SrCaBi2F10 (C2)

This crystal was modelled from SrBiF5 (C2/c; itself a constructed crystal) by replacing 50% of the Sr by Ca in an ordered pattern.

We optimised the atoms and lattice with plane-wave r2SCAN in our DFT code, keeping the symmetry. We then ran the hybrid HSE06 (our DFT code) on the result. For comparison we relaxed it with PBEsol (our DFT code).

Computing times, on virtual CPUs of a shared AMD EPYC server
Method | k-points | One run
r2SCAN (our DFT code) | 6×6×5 | 2.1 min on 1 CPU
PBEsol (our DFT code) | 6×6×5 | 1.8 min on 1 CPU
MS2 (GPAW) | 6×6×5 | not given
HSE06 (our DFT code) | 4×4×3 | 74 s on 2 CPUs
DD-r2SCANH (our DFT code) | 4×4×3 | 2.1 min on 2 CPUs
HSE06+BSE (VASP) | 5×5×4 | not given
One run is the wall time to compute the 14-atom cell from scratch, at fixed geometry with those k-points, plus any analysis of its bands, orbitals and charges, which differs between methods. One run of DD-r2SCANH (our DFT code) leaves out the run for its permittivity. The time of a method with +BSE in its name includes its semilocal bands and screening, but not the run whose gap it borrows.

A machine-learned potential finds that this structure, once disturbed, distorts and gains at least 11 meV per atom. Spin-orbit coupling is left out of the properties listed below, though the crystal holds Bi.

Band gap (eV): r2SCAN gives 5.18, HSE06 gives 6.05, PBEsol gives 4.61
Formation energy (eV/atom): r2SCAN gives −3.269, PBEsol gives −3.046
Volume per atom (Å³): r2SCAN gives 13.92, PBEsol gives 13.87
Harmonic-mean electron mass (m_e): r2SCAN gives 1.441, PBEsol gives 1.405
Harmonic-mean hole mass (m_e): r2SCAN gives 2.23, PBEsol gives 2.19

In r2SCAN the gap is direct; the valence edge is mainly F p and Bi s. The hybrid DD-r2SCANH in our DFT code disagrees on the band gap, giving 7.93 eV. Excitons were added by the Bethe-Salpeter equation (HSE06+BSE, in VASP), on PBEsol bands moved rigidly to the gap of HSE06. In tests, such excitons' binding energies lay up to 35% above those of published calculations. The ions are held still. In a polar crystal their screening weakens the real binding, at times severalfold if it is well under 1 eV. The equation's k-mesh and limited bands can put its refractive index 5% off, or 10% near the absorption edge. HSE06's gap is often 1 to 3 eV too narrow in a wide-gap crystal, and about 1 eV in a thin film, which puts the excitons too low by as much, and an index up to 15% too high. In HSE06+BSE, the lowest direct exciton's binding energy is 1.14 eV, the lowest bright exciton's energy is 4.92 eV and the mean refractive index at 589 nm is 1.83. The binding energy counts from the smallest direct gap, and that exciton is bright.

At 0 K, r2SCAN finds it unstable, with imaginary vibration at the zone centre (down to 66i cm⁻¹).

data_SrCaBi2F10
_symmetry_space_group_name_H-M 'C2'
_symmetry_Int_Tables_number 5
_cell_length_a 4.312
_cell_length_b 15.81
_cell_length_c 5.725
_cell_angle_alpha 90
_cell_angle_beta 92.78
_cell_angle_gamma 90
loop_
_atom_site_label
_atom_site_fract_x
_atom_site_fract_y
_atom_site_fract_z
F1 0 0.8688 0.5
F2 0 0.1355 0
F3 0.0046 0.3026 0.253
F4 0.4937 0.1921 0.2657
F5 0.2571 0.9567 0.1386
F6 0.2476 0.0455 0.6375
Ca1 0 0.1807 0.5
Sr1 0 0.8186 0
Bi1 0 0.4234 0.5
Bi2 0 0.5795 0